Relaxed structures from a DFT study of these cases:
- an O vacancy with added S near the interface of amorphous HfO2 on amorphous InGa3Zn2O8
- an O vacancy near the interface of amorphous HfO2 on amorphous InGa3Zn2O8

They can include metastable forms and reference structures, such as a clean host or a free molecule. Learned potentials proposed many of the starting structures, and made any amorphous part.

A periodic cell (Ga30Hf40In10O159SZn20), relaxed in r2SCAN:
260
Lattice="11 0 0 0 11 0 0 0 25.96" pbc="T T T"
O 6.246 8.393 0.006
Ga 0.858 4.81 0.185
O 0.623 1.312 0.385
Ga 1.794 9.346 0.553
O 4.495 5.718 0.749
O 4.272 10.977 0.661
O 10.271 5.813 0.933
O 0.465 8.088 0.851
O 3.423 8.442 0.912
Zn 4.774 1.871 0.992
In 9.731 2.437 1.093
O 7.707 9.945 1.292
Zn 7.29 0.835 1.695
O 1.821 5.512 1.661
O 7.168 5.849 1.698
Zn 7.072 7.963 1.764
In 9.794 9.792 1.8
O 1.056 10.371 1.941
Ga 1.404 1.299 2.124
O 6.22 2.619 2.14
Zn 5.696 4.565 2.071
Ga 4.497 9.767 2.088
O 3.157 2.028 2.172
Ga 0.499 6.771 2.262
O 9.007 7.764 2.335
O 0.587 3.048 2.361
O 9.335 0.848 2.453
Ga 8.875 5.619 2.536
In 3.456 6.763 2.467
O 8.898 3.727 2.561
Zn 2.624 3.841 2.692
O 5.228 8.078 2.845
O 5.772 0.057 2.962
O 1.7 7.855 3.155
O 4.228 4.899 3.377
O 3.351 10.162 3.485
Zn 7.543 2.869 3.625
O 10.574 5.807 3.552
Zn 4.049 1.01 3.704
Ga 1.502 9.672 3.718
Ga 0.141 4.075 3.867
O 1.166 0.785 4.048
O 10.296 9.648 3.962
O 8.155 6.061 4.294
In 10.074 0.802 4.482
In 9.043 7.965 4.481
Ga 6.737 10.679 4.463
O 1.875 4.276 4.555
Ga 5.445 7.906 4.699
O 7.09 8.914 4.694
O 8.007 1.013 4.909
O 3.46 6.91 4.861
O 10.235 2.973 5.026
O 6.606 3.569 5.11
Ga 3.444 5.059 5.148
O 3.669 2.025 5.233
Ga 7.192 5.211 5.562
O 1.604 9.361 5.574
O 5.869 6.461 5.714
O 5.844 0.308 5.945
In 1.873 1.34 5.989
Ga 2.745 8.064 6.079
Zn 5.056 2.914 6.162
O 4.551 8.747 6.306
O 9.725 7.943 6.439
O 10.803 0.375 6.531
Ga 7.449 1.181 6.743
Zn 10.998 9.365 6.658
Ga 10.398 3.441 6.794
O 4.05 4.543 6.82
Ga 4.705 10.445 7.079
O 10.491 5.199 7.242
O 1.015 2.708 7.324
O 7.902 5.231 7.286
O 3.002 0.109 7.366
Zn 5.633 7.298 7.393
O 6.29 2.359 7.588
O 9.05 2.353 7.558
Ga 9.077 6.669 7.604
O 1.993 7.488 7.653
O 8.3 10.811 7.741
Ga 9.918 0.668 8.195
Zn 0.884 5.955 8.196
O 7.385 7.715 8.176
O 0.348 9.899 8.641
O 5.761 10.464 8.568
In 7.653 3.65 8.713
Ga 4.182 4.725 8.725
Ga 7.408 9.482 8.797
O 4.508 6.735 8.855
Ga 2.153 10.44 8.867
Zn 1.734 2.708 9.03
Zn 5.481 1.569 9.19
O 3.731 2.944 9.173
O 10.185 6.972 9.178
Ga 2.815 7.476 9.371
O 5.949 4.687 9.525
O 2.346 5.526 9.504
O 3.426 9.258 9.477
O 1.918 0.847 9.989
O 9.905 1.08 10.034
Ga 10.668 8.744 9.979
O 8.882 9.457 10.087
O 7.132 2.151 10.168
In 6.295 6.671 10.151
O 8.892 4.203 10.364
O 6.339 8.856 10.431
O 1.343 7.901 10.553
Ga 4.799 9.919 10.632
O 4.793 0.728 10.746
Ga 9.521 5.913 10.656
O 1.089 3.247 10.76
Ga 8.278 0.969 10.972
O 8.142 6.989 11.06
Zn 0.473 0.475 11.172
In 3.34 2.09 11.188
Ga 1.801 4.98 11.266
O 10.997 5.468 11.634
Ga 7.866 8.895 11.613
Zn 7.307 3.541 11.799
O 3.343 4.087 11.813
O 0.027 9.621 11.773
O 5.157 6.567 11.892
In 10.312 3.126 11.954
O 7.538 10.763 12.156
O 4.357 9.342 12.315
O 8.486 2.067 12.504
Ga 1.141 8.112 12.45
Ga 4.739 4.962 12.56
O 2.044 6.375 12.788
O 2.901 1.099 12.948
O 0.087 1.246 12.898
O 5.864 3.626 13.058
Zn 5.596 8.077 13.107
O 7.484 8.351 13.298
S 8.68 4.941 13.373
O 0.766 3.727 13.521
O 10.59 7.594 13.468
Zn 10.312 10.281 13.451
Zn 3.385 10.296 13.582
Hf 0.174 5.677 13.82
O 2.126 8.658 14.015
Hf 7.396 0.826 14.052
Hf 1.647 2.055 14.131
Zn 8.702 7.245 14.262
O 4.258 5.286 14.35
Hf 3.157 6.944 14.652
O 8.833 10.682 14.685
O 4.934 7.896 14.92
O 5.729 1.818 14.978
O 0.298 10.447 15.089
Hf 5.197 3.742 15.245
O 6.185 10.411 15.219
O 8.615 2.146 15.263
O 1.616 5.742 15.279
O 3.093 2.908 15.423
O 3.082 10.737 15.449
O 10.081 5.726 15.633
Hf 8.847 4.081 15.848
O 6.941 4.809 15.8
O 0.713 1.786 15.875
Hf 9.969 0.738 16.076
O 8.04 7.743 16.056
Hf 1.526 9.352 16.16
Hf 4.767 0.475 16.291
Hf 6.245 8.651 16.334
O 2.756 7.653 16.564
O 0.004 7.942 16.774
O 10.971 3.894 17.019
Hf 0.632 6.006 17.037
Hf 1.907 2.887 17.197
O 5.135 3.919 17.258
O 10.036 10.27 17.495
O 5.49 7.136 17.59
O 4.852 9.729 17.559
O 6.087 1.133 17.692
Hf 9.13 8.343 17.726
O 3.522 1.658 17.816
O 8.403 4.188 17.769
O 9.563 1.73 17.864
Hf 6.718 5.474 17.873
O 7.435 9.506 17.928
O 2.136 9.979 17.91
O 2.158 4.765 17.982
Hf 3.673 8.021 18.406
O 1.088 1.684 18.657
O 8.195 6.715 18.673
Hf 5.258 2.68 18.881
Hf 10.095 3.531 18.892
O 10.745 5.657 18.892
O 1.698 7.455 19.032
Hf 10.153 0.332 19.225
Hf 2.7 0.381 19.326
Hf 6.541 10.887 19.267
O 10.111 8.311 19.547
O 6.156 4.562 19.563
O 3.865 6.322 19.62
O 6.961 1.974 19.867
Hf 1.798 5.555 19.908
O 4.663 0.847 19.979
O 3.438 9.349 20.031
O 8.44 10.713 20.108
O 0.816 10.652 20.191
O 0.768 3.822 20.306
O 8.912 4.417 20.298
O 9.916 1.976 20.442
Hf 9.436 6.403 20.438
O 4.131 3.357 20.454
Hf 0.911 8.656 20.522
O 6.187 9.697 20.93
O 2.388 1.468 21.153
Hf 4.725 5.254 21.201
Hf 7.566 3.248 21.281
O 0.388 6.684 21.279
O 8.055 7.615 21.326
Hf 0.598 2.209 21.504
O 2.665 5.546 21.739
Hf 8.133 9.559 21.814
Hf 4.408 8.995 21.858
O 10.28 9.375 21.946
Hf 4.198 1.953 22.041
O 5.28 7.125 22
O 6.611 4.869 22.051
O 2.3 8.376 22.09
O 6.201 2.112 22.523
O 9.11 5.675 22.513
O 4.267 10.909 22.534
O 8.687 2.75 22.908
O 4.217 3.928 22.921
Hf 7.223 6.643 22.97
O 0.5 3.408 23.102
Hf 1.639 6.717 23.072
O 0.43 0.885 23.228
O 7.129 8.699 23.456
O 8.684 10.702 23.478
Hf 10.682 10.102 23.744
Hf 9.69 4.281 23.813
O 3.176 1.663 24.02
O 0.38 8.168 23.985
O 4.237 8.869 24.018
Hf 7.098 2.191 24.405
O 3.091 6.313 24.412
O 0.299 5.743 24.491
O 5.779 5.938 24.487
Hf 3.933 10.808 24.562
O 6.081 0.284 24.701
Hf 1.274 2.125 24.665
Hf 4.134 4.452 24.802
O 8.416 6.701 24.767
O 8.039 3.945 25.005
O 1.909 10.283 24.953
Hf 7.497 9.914 25.124
O 5.428 2.984 25.411
Hf 10.194 7.315 25.383
Hf 4.614 7.423 25.373
O 10.672 3.458 25.507
O 2.324 3.777 25.481
O 9.613 9.396 25.489
Zn 7.232 5.479 25.8
O 8.214 1.3 25.883

A periodic cell (Ga30Hf40In10O159SZn20, charge +1, net moment 1 μB), relaxed in r2SCAN:
260
Lattice="11 0 0 0 11 0 0 0 25.96" pbc="T T T"
Ga 0.914 4.829 0.251
O 0.664 1.325 0.363
Ga 1.874 9.322 0.554
O 4.579 5.72 0.739
O 4.342 10.99 0.663
O 0.688 7.942 0.769
O 3.534 8.451 0.917
Zn 4.804 1.892 1.008
O 10.306 5.804 0.981
In 9.742 2.46 1.086
O 7.699 9.969 1.345
Zn 7.298 0.866 1.729
O 1.886 5.511 1.725
O 7.238 5.878 1.704
Zn 7.139 7.971 1.804
In 9.802 9.871 1.833
O 1.046 10.348 1.895
Ga 1.42 1.32 2.109
Zn 5.771 4.588 2.114
Ga 4.552 9.782 2.103
O 3.184 2.039 2.176
O 6.25 2.627 2.154
Ga 0.539 6.775 2.297
O 9.13 7.812 2.293
O 0.618 3.072 2.366
O 9.349 0.894 2.471
Ga 8.933 5.585 2.548
In 3.498 6.796 2.48
O 8.898 3.713 2.566
Zn 2.695 3.851 2.729
O 5.283 8.091 2.866
O 5.788 0.072 3.012
O 1.709 7.883 3.189
O 4.296 4.945 3.396
O 3.353 10.167 3.45
O 10.608 5.799 3.584
Zn 4.057 1.006 3.702
Zn 7.582 2.838 3.66
Ga 1.495 9.707 3.699
Ga 0.225 4.08 3.911
O 1.181 0.785 4.01
O 10.334 9.688 3.975
O 8.16 6.105 4.264
In 10.095 0.842 4.505
In 9.113 7.978 4.453
Ga 6.768 10.684 4.501
O 1.959 4.309 4.572
Ga 5.513 7.924 4.717
O 7.154 8.92 4.687
O 8.023 1.034 4.928
O 3.482 6.961 4.873
O 10.29 2.971 5.035
O 6.605 3.587 5.094
Ga 3.52 5.112 5.174
O 3.692 1.934 5.281
Ga 7.208 5.226 5.528
O 1.665 9.493 5.583
O 5.863 6.452 5.715
O 5.913 0.267 6.022
In 1.899 1.188 5.998
Zn 5.078 2.882 6.147
Ga 2.806 8.174 6.053
O 4.62 8.759 6.346
O 9.778 7.962 6.409
O 10.793 0.363 6.547
Zn 0.036 9.386 6.681
Ga 7.495 1.176 6.786
Ga 10.482 3.41 6.823
O 4.11 4.526 6.84
O 10.499 5.215 7.071
Ga 4.773 10.432 7.165
O 1.104 2.642 7.288
O 7.871 5.274 7.264
Zn 5.662 7.246 7.43
O 3.069 0.09 7.475
O 9.08 2.333 7.534
Ga 9.063 6.7 7.549
O 6.299 2.356 7.598
O 2.034 7.636 7.636
O 8.311 10.797 7.805
Zn 0.901 6.072 7.891
Ga 9.921 0.674 8.243
O 7.383 7.729 8.19
In 7.665 3.661 8.659
Ga 4.198 4.685 8.737
O 0.396 9.978 8.684
O 5.775 10.477 8.7
Zn 1.953 2.481 8.949
O 4.529 6.676 8.91
Ga 7.43 9.461 8.869
O 10.233 7.042 9.05
Ga 2.221 10.415 8.98
Zn 5.44 1.534 9.221
O 2.291 5.538 9.248
O 3.837 2.913 9.292
Ga 2.804 7.468 9.382
O 3.481 9.224 9.618
O 5.965 4.599 9.69
O 9.197 4.271 9.897
Ga 10.721 8.78 9.979
O 2.077 0.828 10.112
O 9.836 1.075 10.096
O 7.177 2.1 10.098
O 8.912 9.299 10.102
O 0.841 3.202 10.344
In 6.218 6.614 10.293
Ga 9.558 5.963 10.436
O 1.336 7.911 10.575
O 6.341 8.817 10.567
Ga 1.514 4.84 10.786
Ga 4.813 9.931 10.796
O 4.889 0.769 10.943
Ga 8.219 0.936 11.078
O 8.128 6.828 11.097
Zn 0.571 0.564 11.228
In 3.471 2.165 11.516
O 10.986 5.561 11.526
In 10.164 3.174 11.559
Zn 6.487 3.261 11.574
O 2.982 4.23 11.627
Ga 7.937 8.68 11.666
O 0.063 9.713 11.806
O 5.048 6.574 12.008
O 7.947 10.526 12.239
Ga 1.05 8.218 12.521
O 4.381 9.495 12.539
O 7.591 1.877 12.647
Ga 4.2 5.114 12.614
O 10.546 1.339 12.687
O 5.056 3.441 12.849
S 8.224 4.186 12.862
O 2.092 6.617 12.936
O 2.38 1.102 12.958
O 0.626 3.728 13.217
Zn 5.543 8.078 13.229
Zn 9.854 10.48 13.157
O 10.46 7.518 13.3
O 7.459 8.159 13.371
Hf 0.301 5.656 13.691
Zn 3.149 10.411 13.662
Hf 7.099 0.625 14.189
Hf 1.028 2.02 14.207
O 1.86 8.832 14.196
Zn 8.789 7.298 14.438
O 3.999 5.296 14.457
Hf 3.028 7.121 14.766
O 8.776 10.569 14.765
O 5.296 1.68 14.898
O 9.656 5.528 14.885
O 4.875 7.869 15.04
O 0.438 0.234 15.248
Hf 4.997 3.68 15.171
O 10.323 2.579 15.301
O 1.457 5.859 15.326
O 6.018 10.307 15.328
O 2.43 2.761 15.449
O 7.908 1.89 15.487
Hf 8.709 3.857 15.507
O 3.027 10.607 15.607
O 6.7 4.577 15.75
Hf 9.639 0.852 16.096
O 7.928 7.522 16.269
Hf 1.28 9.629 16.283
Hf 4.634 0.439 16.413
Hf 6.198 8.624 16.469
O 2.584 7.728 16.696
O 10.883 7.946 16.677
O 4.426 3.601 17.057
O 0.437 4.114 17.139
Hf 0.951 6.235 17.243
Hf 2.244 3.166 17.376
O 8.733 4.429 17.389
O 10.259 10.335 17.456
O 6.09 1.142 17.705
Hf 7.036 5.681 17.666
O 5.461 7.125 17.659
O 4.859 9.704 17.724
Hf 9.185 8.428 17.795
O 3.5 1.511 17.901
O 9.467 1.817 17.907
O 7.521 9.632 17.883
O 2.071 10.009 18.029
O 2.461 5.098 18.167
Hf 3.666 8.08 18.491
O 1.06 1.823 18.583
Hf 10.255 3.617 18.744
Hf 5.314 2.727 18.809
O 8.28 6.828 18.767
O 10.829 5.779 18.913
O 6.238 4.527 18.97
O 1.692 7.525 19.087
Hf 10.219 0.452 19.222
Hf 6.605 10.974 19.331
Hf 2.719 0.418 19.434
O 10.181 8.423 19.564
O 7.031 2.016 19.873
O 3.907 6.548 19.882
O 4.732 0.931 20.05
O 8.92 4.446 20.064
Hf 1.829 5.662 20.07
O 3.403 9.442 20.111
O 8.529 10.757 20.124
O 0.826 3.904 20.285
O 0.83 10.805 20.291
O 4.321 3.48 20.444
Hf 9.51 6.391 20.442
O 9.935 2.077 20.473
Hf 0.943 8.775 20.608
O 6.263 9.736 20.983
O 2.451 1.653 21.142
Hf 7.781 3.236 21.268
Hf 4.72 5.333 21.335
O 0.435 6.774 21.344
O 8.182 7.649 21.357
Hf 0.621 2.299 21.539
O 6.691 4.904 21.802
O 2.673 5.538 21.886
Hf 4.454 9.027 21.9
Hf 8.231 9.588 21.853
Hf 4.306 2.005 22.029
O 10.371 9.442 21.992
O 5.385 7.173 22.121
O 2.351 8.419 22.16
O 9.148 5.535 22.371
O 6.304 2.154 22.511
O 4.279 10.949 22.528
Hf 7.315 6.629 22.93
O 8.759 2.79 22.988
O 4.315 3.968 22.956
O 0.52 3.482 23.133
O 0.508 0.929 23.231
Hf 1.678 6.775 23.176
O 7.351 8.651 23.527
O 8.766 10.742 23.523
Hf 10.755 10.159 23.81
Hf 9.691 4.384 23.927
O 3.228 1.709 24.033
O 0.359 8.193 24.012
O 4.352 8.916 24.04
Hf 7.16 2.169 24.41
O 3.179 6.362 24.447
O 5.885 5.916 24.47
O 0.366 5.779 24.556
Hf 3.972 10.856 24.571
O 6.122 0.278 24.663
Hf 1.321 2.195 24.666
O 8.61 6.41 24.659
Hf 4.202 4.462 24.862
O 1.964 10.262 24.949
O 8.097 3.857 25.143
Hf 7.56 9.96 25.174
O 5.475 2.97 25.415
Hf 4.73 7.438 25.37
O 10.733 3.487 25.541
O 2.382 3.818 25.515
Hf 10.23 7.343 25.451
O 9.67 9.401 25.572
Zn 7.271 5.445 25.822
O 8.25 1.215 25.886
O 6.401 8.343 25.953

A periodic cell (Ga30Hf40In10O159SZn20, charge +1, net moment 1 μB), relaxed in r2SCAN:
260
Lattice="11 0 0 0 11 0 0 0 25.96" pbc="T T T"
O 6.331 8.343 -0.002
Ga 0.905 4.805 0.209
O 0.675 1.311 0.383
Ga 1.843 9.335 0.558
O 4.558 5.702 0.735
O 4.314 10.971 0.665
O 0.532 8.063 0.847
O 3.482 8.432 0.907
Zn 4.812 1.867 1.001
O 10.31 5.803 0.952
In 9.778 2.427 1.103
O 7.725 9.945 1.301
Zn 7.322 0.835 1.703
O 1.87 5.504 1.678
O 7.214 5.843 1.707
Zn 7.112 7.955 1.786
In 9.821 9.795 1.812
O 1.087 10.36 1.94
Ga 1.446 1.288 2.128
O 6.259 2.612 2.144
Zn 5.744 4.559 2.088
Ga 4.531 9.764 2.098
O 3.198 2.022 2.182
Ga 0.544 6.766 2.276
O 9.056 7.769 2.329
O 0.633 3.041 2.364
O 9.368 0.843 2.463
Ga 8.923 5.604 2.536
In 3.5 6.761 2.462
O 8.938 3.715 2.565
Zn 2.676 3.833 2.714
O 5.264 8.074 2.854
O 5.8 0.053 2.974
O 1.745 7.852 3.162
O 4.272 4.913 3.389
O 3.38 10.154 3.492
Zn 7.587 2.854 3.632
O 10.616 5.801 3.563
Zn 4.087 1 3.711
Ga 1.531 9.663 3.726
Ga 0.19 4.07 3.87
O 10.329 9.642 3.973
O 1.191 0.767 4.052
O 8.195 6.063 4.287
In 10.099 0.796 4.493
In 9.081 7.961 4.483
Ga 6.77 10.665 4.468
O 1.92 4.283 4.564
Ga 5.466 7.906 4.711
O 7.122 8.901 4.697
O 8.028 1.009 4.916
O 3.491 6.927 4.886
O 10.273 2.968 5.02
O 6.631 3.573 5.099
O 3.694 1.997 5.247
Ga 3.479 5.079 5.164
Ga 7.219 5.215 5.541
O 1.631 9.36 5.592
O 5.897 6.458 5.718
O 5.872 0.278 5.958
In 1.905 1.287 5.991
Zn 5.071 2.927 6.141
Ga 2.781 8.075 6.113
O 4.591 8.738 6.345
O 10.815 0.355 6.547
O 9.744 7.939 6.454
Ga 7.438 1.172 6.745
Zn 0.024 9.352 6.684
Ga 10.451 3.438 6.784
O 4.081 4.547 6.842
Ga 4.745 10.435 7.111
O 1.061 2.686 7.298
O 10.509 5.187 7.273
O 7.907 5.257 7.279
O 3.033 0.076 7.39
Zn 5.666 7.274 7.408
O 9.071 2.368 7.531
O 6.285 2.368 7.571
Ga 9.086 6.68 7.619
O 2.039 7.509 7.701
O 8.292 10.809 7.752
Ga 9.901 0.686 8.173
Zn 0.922 5.965 8.176
O 7.389 7.72 8.235
In 7.676 3.654 8.643
O 5.757 10.499 8.632
O 0.392 9.858 8.67
Ga 4.221 4.714 8.752
Ga 7.414 9.499 8.846
O 4.541 6.703 8.877
Ga 2.195 10.384 8.884
Zn 1.824 2.647 8.982
Zn 5.421 1.602 9.207
O 3.775 2.944 9.223
O 10.19 6.964 9.194
Ga 2.846 7.461 9.44
O 2.364 5.527 9.515
O 6.009 4.672 9.616
O 3.463 9.24 9.581
O 1.956 0.813 9.98
O 9.905 1.082 9.999
Ga 10.696 8.716 10.002
O 7.164 2.095 10.051
O 8.911 9.41 10.109
In 6.289 6.703 10.202
O 8.869 4.228 10.38
O 6.361 8.891 10.493
O 1.348 7.881 10.616
O 1.099 3.211 10.679
Ga 9.533 5.936 10.661
Ga 4.824 9.98 10.713
O 4.797 0.804 10.844
Ga 8.31 1.012 10.995
Zn 0.476 0.387 11.081
Ga 1.778 4.909 11.221
O 8.133 6.949 11.157
In 3.24 2.055 11.311
Zn 7.136 3.522 11.492
O 0.004 5.434 11.633
Ga 7.906 8.88 11.653
In 10.275 3.127 11.825
O 3.342 4.095 11.819
O 0 9.584 11.844
O 5.02 6.734 11.878
O 7.629 10.769 12.157
O 4.452 9.512 12.446
O 8.358 2.234 12.455
Ga 1.095 8.107 12.528
Ga 4.613 5.13 12.557
O 10.815 1.197 12.678
O 6.037 4.036 12.914
O 2.078 6.401 12.871
O 2.581 1.03 12.99
Zn 5.602 8.147 13.174
O 0.792 3.646 13.372
O 7.504 8.363 13.358
Zn 10.187 10.418 13.404
O 10.572 7.475 13.506
S 8.727 4.934 13.585
Zn 3.342 10.346 13.691
Hf 0.303 5.574 13.834
Hf 7.167 0.745 14.046
O 2.047 8.713 14.108
Hf 1.175 1.828 14.194
O 4.275 5.29 14.424
Zn 8.734 7.306 14.389
O 5.411 1.895 14.48
Hf 3.162 7.014 14.737
O 8.748 10.612 14.668
Hf 5.597 3.882 15.002
O 4.919 7.984 14.985
O 0.421 10.962 15.101
O 10.505 2.36 15.334
O 1.679 5.695 15.345
O 6.028 10.6 15.314
O 7.993 2.034 15.399
O 2.495 2.347 15.629
O 10.12 5.604 15.573
O 3.191 10.627 15.622
Hf 9.107 3.815 15.923
O 7.066 4.819 15.895
Hf 9.636 0.755 16.083
Hf 4.555 1.036 16.161
O 7.939 7.675 16.196
Hf 1.461 9.53 16.234
Hf 6.189 8.832 16.444
O 2.661 7.707 16.622
O 4.832 3.269 16.739
O 10.974 7.969 16.672
O 0.165 3.947 17.127
Hf 0.778 6.127 17.111
Hf 2 3.02 17.415
O 10.301 10.321 17.444
O 5.475 7.159 17.537
O 5.967 1.089 17.621
O 8.612 4.328 17.746
Hf 6.99 5.756 17.748
Hf 9.217 8.445 17.726
O 7.618 9.737 17.769
O 9.431 1.785 17.864
O 3.465 1.663 18.012
O 5.026 9.626 18.001
O 2.156 9.986 17.988
O 2.332 4.928 18.057
Hf 3.696 8.055 18.45
O 0.971 1.705 18.594
O 8.316 6.876 18.74
Hf 5.305 2.729 18.769
Hf 10.153 3.573 18.931
O 10.807 5.704 18.914
O 1.683 7.482 19.03
O 6.038 4.657 19.056
Hf 10.165 0.384 19.206
Hf 6.486 10.877 19.225
Hf 2.736 0.365 19.431
O 10.194 8.424 19.532
O 3.883 6.459 19.734
O 6.982 2.039 19.773
O 4.717 0.876 20.04
Hf 1.823 5.621 19.981
O 3.315 9.387 20.136
O 8.447 10.735 20.091
O 0.838 3.83 20.289
O 8.923 4.471 20.274
O 0.804 10.762 20.263
O 4.271 3.399 20.421
O 9.896 2.029 20.466
Hf 9.516 6.44 20.474
Hf 0.983 8.737 20.558
O 6.205 9.685 20.93
O 2.432 1.57 21.146
Hf 4.755 5.276 21.196
Hf 7.698 3.16 21.277
O 0.445 6.741 21.3
O 8.114 7.635 21.323
Hf 0.609 2.212 21.536
O 6.692 4.861 21.829
O 2.7 5.537 21.791
Hf 8.164 9.58 21.805
Hf 4.437 8.991 21.897
Hf 4.287 1.965 22.009
O 5.339 7.12 22.042
O 10.324 9.388 21.96
O 2.335 8.386 22.165
O 6.297 2.099 22.5
O 9.168 5.663 22.486
O 4.29 10.919 22.532
O 8.769 2.743 22.946
O 4.313 3.935 22.902
Hf 7.27 6.627 22.941
O 0.531 3.426 23.107
Hf 1.678 6.728 23.122
O 0.479 0.887 23.229
O 7.214 8.666 23.464
O 8.717 10.71 23.483
Hf 10.713 10.106 23.762
Hf 9.716 4.319 23.861
O 3.223 1.682 24.02
O 0.393 8.167 24.004
O 4.314 8.882 24.031
Hf 7.155 2.167 24.416
O 3.147 6.316 24.426
O 0.343 5.747 24.519
O 5.837 5.908 24.455
Hf 3.967 10.826 24.568
O 6.121 0.274 24.696
Hf 1.321 2.139 24.669
O 8.493 6.605 24.735
Hf 4.19 4.434 24.797
O 8.059 3.929 25.016
O 1.956 10.272 24.955
Hf 7.532 9.902 25.134
O 5.47 2.962 25.405
Hf 10.222 7.314 25.41
Hf 4.678 7.41 25.371
O 10.714 3.459 25.521
O 2.369 3.787 25.478
O 9.638 9.386 25.505
Zn 7.256 5.472 25.811
O 8.263 1.285 25.891
